Relaxed structures from a DFT study of N on Se's site beside a vacancy of Se in the same plane in free-standing monolayer 2H-MoSe2

They can include metastable forms and reference structures, such as a clean host or a free molecule. Learned potentials proposed many of the starting structures, and made any amorphous part.

A slab (Mo36NSe70, charge +2, net moment 1 μB), relaxed in r2SCAN+rVV10:
107
Lattice="19.822 0 0 -9.911 17.1663 0 0 0 19" pbc="T T F"
Se -0.02 1.895 7.626
Se -1.666 4.777 7.796
Se 3.322 1.906 7.941
Se 16.526 1.906 7.913
Se 1.64 4.803 7.898
Se -3.324 7.617 7.947
Se 0.014 7.627 7.928
Se 6.618 1.912 8.022
Se 9.916 1.921 8.041
Se 13.224 1.916 8.019
Se 4.94 4.785 8.026
Se 11.563 4.774 8.039
Se 14.874 4.795 7.957
Se 3.309 7.633 8.022
Se 13.209 7.627 8.024
Se -4.962 10.487 8.014
Se -1.645 10.496 7.996
Se 1.659 10.49 8.019
Se 11.553 10.482 8.042
Se -6.599 13.34 8.02
Se -3.297 13.346 8.016
Se 3.309 13.347 8.04
Se 6.602 13.343 8.042
Se 9.903 13.346 8.019
Se 0.008 13.357 8.027
Se -8.255 16.197 7.966
Se -4.934 16.205 7.989
Se -1.637 16.217 8.028
Se 1.655 16.215 8.034
Se 4.944 16.208 8.006
Se 8.252 16.21 7.982
Se 8.258 4.777 8.053
Se 6.604 7.626 8.054
Se 9.903 7.631 8.057
Se 4.956 10.486 8.053
Se 8.256 10.485 8.055
Mo -1.523 2.883 9.438
Mo 0.007 0.151 9.548
Mo 1.503 2.806 9.478
Mo -3.219 5.681 9.546
Mo -0.085 5.663 9.501
Mo 3.298 0.008 9.613
Mo 16.528 0.03 9.629
Mo 14.944 2.884 9.616
Mo -1.653 8.537 9.603
Mo 6.601 -0.001 9.673
Mo 9.919 0.01 9.694
Mo 13.232 0.012 9.679
Mo 4.931 2.859 9.651
Mo 8.252 2.864 9.7
Mo 11.586 2.867 9.692
Mo 3.233 5.708 9.655
Mo 6.587 5.715 9.707
Mo 9.919 5.724 9.712
Mo 13.244 5.719 9.677
Mo -4.941 8.569 9.661
Mo 1.633 8.558 9.655
Mo 4.944 8.572 9.706
Mo 8.25 8.581 9.719
Mo 11.572 8.576 9.704
Mo -3.299 11.428 9.667
Mo 0.002 11.435 9.673
Mo 3.294 11.438 9.7
Mo 6.609 11.443 9.711
Mo 13.215 11.437 9.685
Mo 9.911 11.458 9.702
Mo -8.263 14.313 9.656
Mo -4.95 14.314 9.669
Mo -1.653 14.302 9.682
Mo 1.659 14.304 9.694
Mo 4.961 14.322 9.692
Mo 8.264 14.335 9.671
N -0.047 1.963 10.363
Se 3.174 1.93 11.23
Se 16.702 2.014 11.206
Se 1.445 4.662 11.204
Se -0.057 7.503 11.241
Se -8.303 16.292 11.248
Se 6.571 1.904 11.333
Se 13.292 1.935 11.314
Se 4.883 4.748 11.325
Se 15.006 4.769 11.269
Se -3.243 7.532 11.258
Se 3.255 7.597 11.332
Se 13.25 7.618 11.343
Se -1.647 10.434 11.302
Se -4.939 10.47 11.332
Se 1.629 10.455 11.338
Se -3.307 13.339 11.331
Se -0.004 13.341 11.341
Se -6.606 13.369 11.325
Se 6.618 13.38 11.348
Se 9.917 13.389 11.339
Se -4.984 16.232 11.315
Se -1.656 16.214 11.34
Se 1.668 16.222 11.346
Se 4.988 16.254 11.33
Se 8.304 16.319 11.262
Se 9.922 1.917 11.353
Se 8.251 4.764 11.365
Se 11.601 4.766 11.354
Se 6.588 7.617 11.374
Se 9.918 7.63 11.372
Se 4.943 10.486 11.365
Se 8.263 10.499 11.372
Se 11.57 10.494 11.357
Se 3.31 13.356 11.355

A slab (Mo36NSe70, charge +1), relaxed in r2SCAN+rVV10:
107
Lattice="19.822 0 0 -9.911 17.1663 0 0 0 19" pbc="T T F"
Se -0.019 1.894 7.628
Se -1.667 4.776 7.795
Se 3.319 1.907 7.938
Se 16.528 1.908 7.912
Se 1.639 4.806 7.9
Se -3.324 7.62 7.941
Se 0.014 7.624 7.928
Se 6.617 1.916 8.025
Se 9.916 1.92 8.042
Se 13.223 1.919 8.022
Se 4.942 4.785 8.028
Se 11.563 4.778 8.041
Se 14.873 4.795 7.951
Se 3.307 7.632 8.025
Se 13.203 7.629 8.024
Se -4.962 10.484 8.014
Se -1.648 10.495 7.997
Se 1.66 10.49 8.02
Se 11.553 10.485 8.042
Se -6.601 13.339 8.018
Se -3.296 13.348 8.017
Se 3.307 13.347 8.042
Se 6.603 13.343 8.042
Se 9.903 13.343 8.021
Se 0.009 13.354 8.026
Se -8.254 16.198 7.965
Se -4.934 16.205 7.99
Se -1.639 16.218 8.027
Se 1.655 16.217 8.033
Se 4.946 16.206 8.006
Se 8.251 16.21 7.983
Se 8.255 4.779 8.054
Se 6.605 7.629 8.057
Se 9.903 7.629 8.058
Se 4.957 10.483 8.053
Se 8.253 10.484 8.056
Mo -1.521 2.885 9.44
Mo 0.008 0.149 9.547
Mo 1.505 2.809 9.476
Mo -3.225 5.683 9.536
Mo -0.088 5.661 9.503
Mo 3.297 0.012 9.61
Mo 16.527 0.034 9.627
Mo 14.948 2.887 9.614
Mo -1.65 8.535 9.602
Mo 6.601 0.002 9.671
Mo 9.918 0.008 9.692
Mo 13.234 0.011 9.676
Mo 4.925 2.858 9.651
Mo 8.255 2.866 9.699
Mo 11.582 2.872 9.691
Mo 3.236 5.707 9.655
Mo 6.585 5.719 9.707
Mo 9.916 5.723 9.712
Mo 13.25 5.72 9.674
Mo -4.943 8.563 9.658
Mo 1.63 8.559 9.655
Mo 4.943 8.571 9.707
Mo 8.254 8.582 9.719
Mo 11.567 8.58 9.702
Mo -6.604 11.439 9.684
Mo -3.303 11.43 9.666
Mo 0.001 11.432 9.671
Mo 3.299 11.436 9.699
Mo 6.606 11.445 9.711
Mo 9.909 11.452 9.701
Mo -8.263 14.314 9.654
Mo -4.955 14.31 9.666
Mo -1.649 14.303 9.68
Mo 1.655 14.308 9.692
Mo 4.963 14.319 9.69
Mo 8.265 14.334 9.671
N -0.046 1.963 10.362
Se 3.17 1.929 11.23
Se 16.702 2.016 11.205
Se 1.445 4.662 11.204
Se -0.056 7.503 11.241
Se -8.299 16.292 11.243
Se 6.571 1.907 11.328
Se 13.291 1.938 11.307
Se 4.885 4.747 11.324
Se 11.603 4.771 11.35
Se 15.009 4.77 11.265
Se -3.243 7.532 11.254
Se 3.253 7.597 11.33
Se 13.245 7.619 11.338
Se -1.651 10.433 11.298
Se -4.939 10.466 11.328
Se 1.629 10.457 11.334
Se -3.306 13.342 11.326
Se -0.003 13.339 11.338
Se -6.609 13.368 11.323
Se 3.307 13.356 11.35
Se 6.619 13.38 11.346
Se 9.918 13.386 11.335
Se -4.984 16.231 11.31
Se -1.658 16.215 11.337
Se 1.669 16.225 11.343
Se 4.989 16.253 11.326
Se 8.302 16.318 11.258
Se 9.923 1.915 11.351
Se 8.248 4.766 11.363
Se 6.589 7.62 11.372
Se 9.918 7.629 11.37
Se 4.944 10.484 11.364
Se 8.261 10.499 11.37
Se 11.571 10.496 11.353

A slab (Mo36NSe70, charge +1, net moment 2 μB), relaxed in r2SCAN+rVV10:
107
Lattice="19.822 0 0 -9.911 17.1663 0 0 0 19" pbc="T T F"
Se -0.009 1.872 7.634
Se 16.525 1.896 7.914
Se -1.665 4.756 7.917
Se 1.644 4.797 7.914
Se 0.02 7.635 7.939
Se -8.248 16.189 7.95
Se 3.312 1.909 7.954
Se 6.616 1.913 8.021
Se 9.918 1.917 8.04
Se 13.226 1.918 8.019
Se 4.947 4.779 8.018
Se 8.255 4.775 8.049
Se 11.559 4.777 8.036
Se 14.859 4.793 7.964
Se -3.331 7.633 7.951
Se 3.305 7.631 8.026
Se 13.203 7.632 8.03
Se -4.964 10.489 8.018
Se -1.649 10.493 8.006
Se 1.662 10.491 8.024
Se 4.958 10.484 8.047
Se 8.254 10.482 8.047
Se 11.556 10.484 8.036
Se -6.603 13.341 8.014
Se -3.296 13.349 8.018
Se 3.308 13.347 8.038
Se 6.604 13.34 8.029
Se 9.908 13.335 8.011
Se 0.009 13.354 8.028
Se -4.936 16.204 7.991
Se -1.639 16.217 8.028
Se 1.659 16.218 8.033
Se 4.951 16.204 8.003
Se 8.247 16.193 7.957
Se 6.604 7.628 8.05
Se 9.903 7.629 8.051
Mo 0.003 0.113 9.528
Mo -1.497 2.775 9.467
Mo 1.491 2.813 9.5
Mo -0.043 5.707 9.534
Mo 3.291 0.002 9.613
Mo 16.541 0.02 9.62
Mo 14.935 2.893 9.62
Mo -3.271 5.731 9.568
Mo -1.652 8.535 9.618
Mo -8.266 14.316 9.649
Mo 6.6 0.003 9.671
Mo 9.92 0.007 9.691
Mo 13.24 0.01 9.676
Mo 4.93 2.861 9.652
Mo 8.255 2.864 9.696
Mo 11.583 2.872 9.689
Mo 3.261 5.705 9.658
Mo 6.587 5.717 9.701
Mo 9.914 5.723 9.707
Mo 13.234 5.72 9.679
Mo -4.944 8.575 9.67
Mo 1.633 8.565 9.666
Mo 4.945 8.573 9.703
Mo 8.253 8.58 9.712
Mo 11.563 8.583 9.701
Mo -6.608 11.442 9.683
Mo -3.305 11.434 9.67
Mo 0.003 11.434 9.676
Mo 3.303 11.438 9.697
Mo 6.608 11.445 9.702
Mo 9.91 11.448 9.693
Mo -4.956 14.308 9.666
Mo -1.649 14.303 9.681
Mo 1.659 14.308 9.691
Mo 4.966 14.316 9.684
Mo 8.27 14.32 9.658
N -0.023 1.912 10.404
Se 3.168 1.926 11.229
Se 16.691 1.994 11.216
Se 1.489 4.687 11.224
Se 6.572 1.907 11.33
Se 9.924 1.914 11.348
Se 13.289 1.935 11.311
Se 4.898 4.75 11.329
Se 14.974 4.777 11.281
Se -0.045 7.533 11.27
Se -3.262 7.563 11.287
Se 3.267 7.599 11.334
Se 13.234 7.625 11.34
Se -1.652 10.442 11.305
Se -4.946 10.481 11.334
Se 1.638 10.467 11.338
Se -3.308 13.346 11.329
Se 0 13.343 11.339
Se -6.616 13.373 11.323
Se 3.313 13.358 11.347
Se 6.626 13.379 11.34
Se 9.916 13.381 11.327
Se -4.987 16.229 11.309
Se -1.657 16.216 11.336
Se 1.674 16.225 11.342
Se 5.001 16.247 11.32
Se -8.31 16.289 11.251
Se 8.315 16.298 11.258
Se 8.248 4.764 11.359
Se 11.589 4.769 11.352
Se 6.592 7.619 11.366
Se 9.914 7.629 11.366
Se 4.95 10.487 11.359
Se 8.261 10.499 11.362
Se 11.567 10.499 11.352

A slab (Mo36NSe70, net moment 1 μB), relaxed in r2SCAN+rVV10:
107
Lattice="19.822 0 0 -9.911 17.1663 0 0 0 19" pbc="T T F"
Se -0.013 1.887 7.63
Se -1.663 4.756 7.808
Se 3.319 1.907 7.933
Se 16.528 1.908 7.912
Se 1.637 4.798 7.899
Se -3.321 7.62 7.945
Se 0.013 7.617 7.936
Se 6.614 1.915 8.022
Se 9.915 1.917 8.043
Se 13.22 1.915 8.017
Se 4.944 4.783 8.02
Se 11.563 4.776 8.04
Se 14.873 4.788 7.956
Se 3.305 7.627 8.025
Se 13.205 7.63 8.027
Se -4.962 10.486 8.019
Se -1.648 10.496 8
Se 1.66 10.487 8.025
Se 11.556 10.486 8.045
Se -6.606 13.343 8.019
Se -3.298 13.35 8.02
Se 3.309 13.348 8.045
Se 6.606 13.346 8.042
Se 9.905 13.341 8.022
Se 0.009 13.354 8.03
Se -8.258 16.198 7.959
Se -4.937 16.205 7.992
Se -1.641 16.217 8.03
Se 1.657 16.216 8.036
Se 4.952 16.208 8.008
Se 8.255 16.205 7.969
Se 8.255 4.776 8.054
Se 6.603 7.629 8.059
Se 9.903 7.629 8.06
Se 4.957 10.485 8.056
Se 8.253 10.484 8.059
Mo -1.499 2.851 9.446
Mo 0.001 0.146 9.533
Mo 1.514 2.811 9.47
Mo -3.216 5.692 9.538
Mo -0.092 5.658 9.51
Mo 3.292 0.011 9.608
Mo 16.542 0.033 9.621
Mo 4.921 2.862 9.647
Mo 14.93 2.889 9.613
Mo -1.65 8.538 9.606
Mo 6.599 0.003 9.671
Mo 9.918 0.006 9.693
Mo 13.236 0.011 9.677
Mo 8.253 2.862 9.698
Mo 11.582 2.869 9.69
Mo 3.244 5.698 9.65
Mo 6.585 5.716 9.704
Mo 9.916 5.721 9.712
Mo 13.248 5.721 9.672
Mo -4.94 8.562 9.66
Mo 1.63 8.553 9.657
Mo 4.94 8.57 9.707
Mo 8.254 8.581 9.72
Mo 11.568 8.58 9.704
Mo -6.604 11.443 9.687
Mo -3.302 11.432 9.669
Mo 0.001 11.432 9.674
Mo 3.299 11.436 9.702
Mo 6.607 11.449 9.713
Mo 9.91 11.451 9.703
Mo -8.267 14.319 9.655
Mo -4.958 14.311 9.668
Mo -1.65 14.304 9.682
Mo 1.657 14.308 9.694
Mo 4.966 14.32 9.692
Mo 8.272 14.332 9.669
N -0.039 1.964 10.395
Se 3.163 1.931 11.229
Se 16.698 2.019 11.2
Se 1.451 4.653 11.208
Se -0.058 7.497 11.246
Se -8.311 16.304 11.247
Se 6.563 1.909 11.327
Se 9.922 1.914 11.349
Se 13.289 1.937 11.309
Se 4.885 4.745 11.323
Se 11.603 4.769 11.348
Se 15.008 4.771 11.264
Se -3.239 7.533 11.265
Se 3.253 7.586 11.33
Se 13.248 7.617 11.338
Se -1.651 10.435 11.3
Se -4.939 10.467 11.329
Se 1.63 10.453 11.335
Se -3.309 13.344 11.327
Se -0.003 13.339 11.339
Se -6.615 13.374 11.326
Se 6.626 13.386 11.347
Se 9.918 13.388 11.336
Se -4.991 16.235 11.306
Se -1.661 16.216 11.337
Se 1.672 16.226 11.344
Se 5.002 16.258 11.322
Se 8.316 16.323 11.263
Se 8.247 4.763 11.361
Se 6.588 7.617 11.37
Se 9.919 7.627 11.37
Se 4.945 10.485 11.364
Se 8.261 10.499 11.37
Se 11.572 10.497 11.355
Se 3.311 13.358 11.351

A slab (Mo36NSe70, net moment 3 μB), relaxed in r2SCAN+rVV10:
107
Lattice="19.822 0 0 -9.911 17.1663 0 0 0 19" pbc="T T F"
Se -0.004 1.865 7.642
Se 3.322 1.897 7.945
Se 16.522 1.894 7.928
Se 1.692 4.768 7.865
Se 14.82 4.766 7.931
Se -3.323 7.667 7.939
Se 0.013 7.684 7.913
Se 6.618 1.905 8.015
Se 9.912 1.909 8.035
Se 13.211 1.903 8.014
Se -1.656 4.764 7.962
Se 4.966 4.769 8.001
Se 8.256 4.768 8.04
Se 11.546 4.769 8.027
Se 3.309 7.629 8.012
Se 6.607 7.626 8.04
Se 9.902 7.627 8.044
Se 13.201 7.631 8.021
Se -4.964 10.499 8.016
Se -1.65 10.507 8.008
Se 1.663 10.507 8.015
Se 4.959 10.487 8.042
Se 8.255 10.484 8.047
Se 11.557 10.486 8.036
Se -6.605 13.344 8.018
Se 6.607 13.344 8.033
Se 9.907 13.338 8.016
Se -3.297 13.354 8.021
Se 0.008 13.359 8.029
Se 3.309 13.353 8.039
Se -8.251 16.188 7.956
Se -4.934 16.2 7.992
Se -1.641 16.213 8.029
Se 1.655 16.213 8.033
Se 4.952 16.204 8.006
Se 8.25 16.196 7.965
Mo 0.004 0.116 9.534
Mo -1.488 2.768 9.484
Mo 1.516 2.806 9.488
Mo 0.055 5.723 9.482
Mo 16.473 5.724 9.528
Mo 3.297 -0.001 9.612
Mo 16.539 0.018 9.626
Mo 4.934 2.858 9.642
Mo 14.908 2.88 9.616
Mo 3.272 5.683 9.629
Mo -1.649 8.559 9.62
Mo 1.636 8.577 9.643
Mo 6.601 0 9.671
Mo 9.917 0.004 9.691
Mo 13.233 0.004 9.676
Mo 8.253 2.858 9.69
Mo 11.572 2.865 9.683
Mo 6.592 5.713 9.69
Mo 9.909 5.718 9.699
Mo 13.224 5.707 9.663
Mo -4.947 8.58 9.656
Mo 4.948 8.571 9.689
Mo 8.254 8.577 9.705
Mo 11.56 8.58 9.693
Mo -6.608 11.445 9.684
Mo -3.306 11.442 9.672
Mo 0.005 11.443 9.674
Mo 3.305 11.441 9.692
Mo 6.608 11.446 9.7
Mo 9.91 11.447 9.693
Mo -8.267 14.316 9.654
Mo -4.956 14.311 9.67
Mo -1.649 14.305 9.685
Mo 1.657 14.309 9.693
Mo 4.967 14.317 9.687
Mo 8.272 14.322 9.664
N -0.015 1.918 10.413
Se 3.177 1.923 11.225
Se 16.67 1.994 11.215
Se 1.508 4.677 11.22
Se -0.027 7.531 11.247
Se 6.57 1.907 11.325
Se 9.918 1.912 11.345
Se 13.272 1.927 11.309
Se 4.901 4.747 11.315
Se 11.584 4.767 11.342
Se 14.95 4.764 11.283
Se -3.27 7.554 11.265
Se 3.262 7.586 11.304
Se 13.237 7.616 11.323
Se -4.947 10.476 11.33
Se -1.651 10.453 11.306
Se 1.641 10.463 11.329
Se 11.568 10.493 11.348
Se -3.309 13.349 11.333
Se 0 13.344 11.342
Se -6.617 13.372 11.326
Se 3.313 13.356 11.347
Se 6.626 13.377 11.341
Se 9.916 13.379 11.331
Se -4.986 16.23 11.311
Se -1.659 16.217 11.338
Se 1.669 16.223 11.344
Se 4.998 16.245 11.322
Se -8.306 16.292 11.254
Se 8.317 16.302 11.266
Se 8.246 4.761 11.351
Se 6.589 7.616 11.355
Se 9.914 7.625 11.358
Se 4.949 10.48 11.352
Se 8.26 10.494 11.357

A slab (Mo36NSe70, charge +1, net moment 2 μB), relaxed in HSE06:
107
Lattice="19.6876 0 0 -9.8438 17.05 0 0 0 19" pbc="T T F"
Se -0.016 1.859 7.651
Se 16.413 1.881 7.918
Se -1.65 4.725 7.932
Se 1.633 4.767 7.919
Se 0.022 7.584 7.941
Se 3.285 1.897 7.96
Se 6.569 1.9 8.02
Se 9.849 1.904 8.037
Se 13.137 1.905 8.019
Se 4.915 4.746 8.017
Se 8.199 4.742 8.046
Se 11.48 4.744 8.034
Se 14.758 4.759 7.964
Se -3.309 7.581 7.952
Se 3.283 7.579 8.024
Se 6.56 7.576 8.047
Se 9.837 7.577 8.048
Se 13.115 7.58 8.029
Se -4.93 10.419 8.017
Se -1.639 10.42 8.007
Se 1.65 10.421 8.022
Se 4.924 10.413 8.042
Se 8.199 10.411 8.043
Se 11.478 10.413 8.033
Se 6.56 13.25 8.025
Se 9.841 13.245 8.008
Se -6.559 13.251 8.013
Se -3.275 13.258 8.016
Se 0.008 13.263 8.025
Se 3.284 13.257 8.034
Se -8.191 16.079 7.951
Se -4.903 16.094 7.992
Se -1.63 16.106 8.027
Se 1.646 16.107 8.03
Se 4.915 16.093 8
Se 8.19 16.083 7.956
Mo 0.001 0.105 9.523
Mo -1.493 2.749 9.471
Mo 1.477 2.796 9.505
Mo -0.032 5.677 9.534
Mo 3.269 0 9.609
Mo 16.426 0.016 9.614
Mo 4.895 2.842 9.646
Mo 14.834 2.873 9.616
Mo -3.256 5.696 9.563
Mo -1.641 8.475 9.614
Mo 8.215 14.222 9.648
Mo 11.475 14.22 9.641
Mo 6.555 0.002 9.664
Mo 9.852 0.006 9.682
Mo 13.149 0.008 9.667
Mo 8.198 2.844 9.687
Mo 11.503 2.852 9.68
Mo 3.242 5.668 9.651
Mo 6.543 5.679 9.691
Mo 9.846 5.684 9.697
Mo 13.144 5.681 9.67
Mo -4.91 8.516 9.662
Mo 1.623 8.509 9.659
Mo 4.913 8.516 9.692
Mo 8.198 8.522 9.701
Mo 11.484 8.525 9.691
Mo -3.284 11.357 9.662
Mo 0.003 11.357 9.667
Mo 3.281 11.36 9.686
Mo 6.563 11.368 9.691
Mo 9.843 11.37 9.682
Mo 13.124 11.365 9.675
Mo -4.923 14.211 9.659
Mo -1.639 14.206 9.673
Mo 1.646 14.211 9.681
Mo 4.932 14.217 9.673
N -0.022 1.896 10.398
Se 3.151 1.91 11.22
Se 16.565 1.966 11.209
Se 1.491 4.664 11.217
Se -8.252 16.175 11.241
Se 8.256 16.182 11.246
Se 6.528 1.894 11.315
Se 9.855 1.9 11.332
Se 13.195 1.92 11.295
Se 4.869 4.719 11.316
Se 8.193 4.732 11.342
Se 11.509 4.737 11.335
Se 14.865 4.744 11.271
Se -3.242 7.516 11.277
Se -0.041 7.491 11.261
Se 3.248 7.551 11.319
Se 6.549 7.569 11.348
Se 9.847 7.577 11.349
Se 13.143 7.573 11.324
Se -4.914 10.41 11.318
Se -1.641 10.372 11.29
Se 1.628 10.399 11.322
Se 4.918 10.417 11.342
Se 8.205 10.427 11.344
Se 11.488 10.427 11.336
Se -6.573 13.282 11.308
Se -3.286 13.256 11.314
Se -0.001 13.253 11.323
Se 3.29 13.267 11.329
Se 6.581 13.287 11.322
Se 9.848 13.289 11.312
Se -4.952 16.117 11.296
Se -1.646 16.105 11.321
Se 1.661 16.114 11.326
Se 4.963 16.131 11.304

A slab (Mo36NSe70, charge +1), relaxed in HSE06:
107
Lattice="19.6876 0 0 -9.8438 17.05 0 0 0 19" pbc="T T F"
Se -0.022 1.876 7.65
Se -1.652 4.739 7.84
Se 3.295 1.893 7.941
Se 16.414 1.889 7.922
Se 1.634 4.773 7.901
Se -3.304 7.567 7.946
Se 0.019 7.573 7.929
Se 6.57 1.901 8.018
Se 9.849 1.905 8.037
Se 13.135 1.905 8.022
Se 4.912 4.75 8.019
Se 8.201 4.743 8.047
Se 11.485 4.743 8.037
Se 14.772 4.762 7.956
Se 3.285 7.579 8.017
Se 6.561 7.576 8.047
Se 9.837 7.576 8.049
Se 13.115 7.575 8.023
Se -4.929 10.414 8.012
Se -1.638 10.421 7.996
Se 1.65 10.419 8.014
Se 4.926 10.413 8.043
Se 8.199 10.413 8.047
Se 11.477 10.413 8.035
Se -6.559 13.25 8.013
Se -3.275 13.257 8.013
Se 0.008 13.262 8.021
Se 3.284 13.255 8.034
Se 6.562 13.254 8.033
Se 9.838 13.251 8.014
Se -8.198 16.088 7.963
Se -4.902 16.094 7.988
Se -1.63 16.106 8.023
Se 1.643 16.106 8.028
Se 4.909 16.092 8.001
Se 8.194 16.099 7.979
Mo 0.008 0.139 9.544
Mo -1.505 2.834 9.457
Mo 1.497 2.793 9.476
Mo -0.06 5.636 9.506
Mo -3.224 5.658 9.546
Mo 3.274 0.007 9.604
Mo 16.41 0.021 9.621
Mo 4.892 2.84 9.64
Mo 14.841 2.869 9.615
Mo 3.226 5.667 9.644
Mo -1.638 8.474 9.599
Mo 1.623 8.503 9.645
Mo 11.477 14.217 9.644
Mo 6.556 0.002 9.66
Mo 9.85 0.006 9.68
Mo 13.143 0.006 9.666
Mo 8.198 2.844 9.686
Mo 11.502 2.85 9.681
Mo 6.543 5.679 9.691
Mo 9.848 5.683 9.698
Mo 13.158 5.679 9.668
Mo -4.91 8.508 9.653
Mo 4.911 8.513 9.691
Mo 8.199 8.523 9.703
Mo 11.487 8.521 9.69
Mo -6.561 11.363 9.673
Mo -3.281 11.353 9.656
Mo 0.002 11.354 9.66
Mo 3.279 11.357 9.684
Mo 6.563 11.368 9.694
Mo 9.842 11.373 9.686
Mo -4.922 14.211 9.656
Mo -1.638 14.205 9.669
Mo 1.644 14.209 9.679
Mo 4.929 14.218 9.676
Mo 8.213 14.233 9.659
N -0.041 1.936 10.373
Se 3.153 1.914 11.217
Se 16.573 1.975 11.195
Se 1.463 4.637 11.198
Se -3.229 7.495 11.249
Se -0.045 7.463 11.232
Se -8.242 16.177 11.236
Se 8.246 16.197 11.249
Se 6.525 1.894 11.312
Se 9.853 1.899 11.332
Se 13.194 1.919 11.294
Se 4.86 4.716 11.307
Se 8.192 4.732 11.342
Se 11.517 4.737 11.333
Se 14.89 4.736 11.263
Se 3.238 7.547 11.312
Se 6.547 7.568 11.349
Se 9.85 7.577 11.35
Se 13.151 7.57 11.322
Se -4.909 10.401 11.312
Se -1.639 10.364 11.282
Se 1.622 10.389 11.315
Se 4.914 10.413 11.341
Se 8.205 10.427 11.347
Se 11.491 10.425 11.334
Se -0.003 13.248 11.319
Se -6.567 13.278 11.307
Se -3.284 13.252 11.309
Se 3.285 13.263 11.329
Se 6.577 13.287 11.326
Se 9.851 13.291 11.318
Se -4.95 16.118 11.293
Se -1.648 16.104 11.318
Se 1.655 16.112 11.325
Se 4.95 16.131 11.31

A slab (Mo36NSe70, net moment 1 μB), relaxed in HSE06:
107
Lattice="19.6876 0 0 -9.8438 17.05 0 0 0 19" pbc="T T F"
Se -0.015 1.873 7.646
Se -1.649 4.723 7.824
Se 3.298 1.894 7.932
Se 16.414 1.895 7.92
Se 1.627 4.77 7.9
Se -3.297 7.568 7.947
Se 0.016 7.564 7.94
Se 6.568 1.903 8.02
Se 9.846 1.903 8.041
Se 13.129 1.901 8.017
Se 11.485 4.744 8.04
Se 4.912 4.752 8.018
Se 14.772 4.754 7.959
Se 3.284 7.576 8.025
Se 13.117 7.578 8.027
Se -4.927 10.415 8.02
Se -1.636 10.424 8.002
Se 1.649 10.416 8.025
Se 11.478 10.415 8.043
Se -6.562 13.253 8.018
Se -3.275 13.259 8.019
Se 0.009 13.263 8.029
Se 3.286 13.257 8.043
Se 6.564 13.258 8.04
Se 9.838 13.251 8.019
Se -8.203 16.09 7.959
Se -4.904 16.095 7.991
Se -1.63 16.106 8.028
Se 1.644 16.105 8.035
Se 4.917 16.097 8.008
Se 8.199 16.098 7.97
Se 8.2 4.744 8.052
Se 6.56 7.579 8.056
Se 9.837 7.578 8.057
Se 4.925 10.415 8.054
Se 8.198 10.415 8.056
Mo 0.001 0.14 9.53
Mo -1.484 2.827 9.454
Mo 1.51 2.798 9.464
Mo -0.081 5.622 9.509
Mo -3.2 5.658 9.537
Mo 3.27 0.011 9.601
Mo 16.427 0.028 9.617
Mo 4.887 2.845 9.638
Mo 14.823 2.868 9.612
Mo 3.226 5.66 9.644
Mo -1.638 8.479 9.603
Mo -8.213 14.222 9.647
Mo 6.554 0.003 9.662
Mo 9.849 0.006 9.684
Mo 13.144 0.009 9.669
Mo 8.196 2.843 9.689
Mo 11.502 2.849 9.682
Mo 6.542 5.679 9.695
Mo 9.849 5.683 9.702
Mo 13.158 5.682 9.666
Mo -4.906 8.504 9.655
Mo 1.622 8.496 9.652
Mo 4.908 8.514 9.698
Mo 8.199 8.524 9.71
Mo 11.49 8.523 9.695
Mo -6.56 11.366 9.679
Mo -3.279 11.355 9.662
Mo 0.001 11.355 9.667
Mo 3.278 11.359 9.693
Mo 6.564 11.372 9.703
Mo 9.843 11.374 9.693
Mo -4.924 14.214 9.66
Mo -1.639 14.207 9.674
Mo 1.645 14.21 9.686
Mo 4.932 14.222 9.683
Mo 8.219 14.237 9.661
N -0.043 1.958 10.392
Se 3.143 1.918 11.214
Se 16.57 1.993 11.19
Se 1.454 4.622 11.199
Se -0.054 7.451 11.236
Se -8.253 16.192 11.235
Se 6.517 1.897 11.311
Se 9.852 1.9 11.333
Se 13.192 1.92 11.297
Se 4.855 4.714 11.309
Se 8.191 4.731 11.344
Se 11.523 4.737 11.333
Se 14.9 4.738 11.255
Se -3.219 7.487 11.257
Se 3.235 7.536 11.316
Se 13.157 7.567 11.324
Se -4.906 10.397 11.314
Se -1.639 10.365 11.287
Se 1.621 10.384 11.321
Se 4.913 10.415 11.348
Se 11.494 10.426 11.339
Se -0.003 13.249 11.324
Se -6.571 13.284 11.311
Se -3.287 13.255 11.313
Se 3.288 13.267 11.335
Se 6.583 13.296 11.331
Se 9.851 13.297 11.321
Se -4.957 16.125 11.291
Se -1.651 16.106 11.321
Se 1.658 16.114 11.328
Se 4.965 16.143 11.308
Se 8.259 16.211 11.254
Se 6.545 7.567 11.353
Se 9.852 7.576 11.354
Se 8.206 10.429 11.353
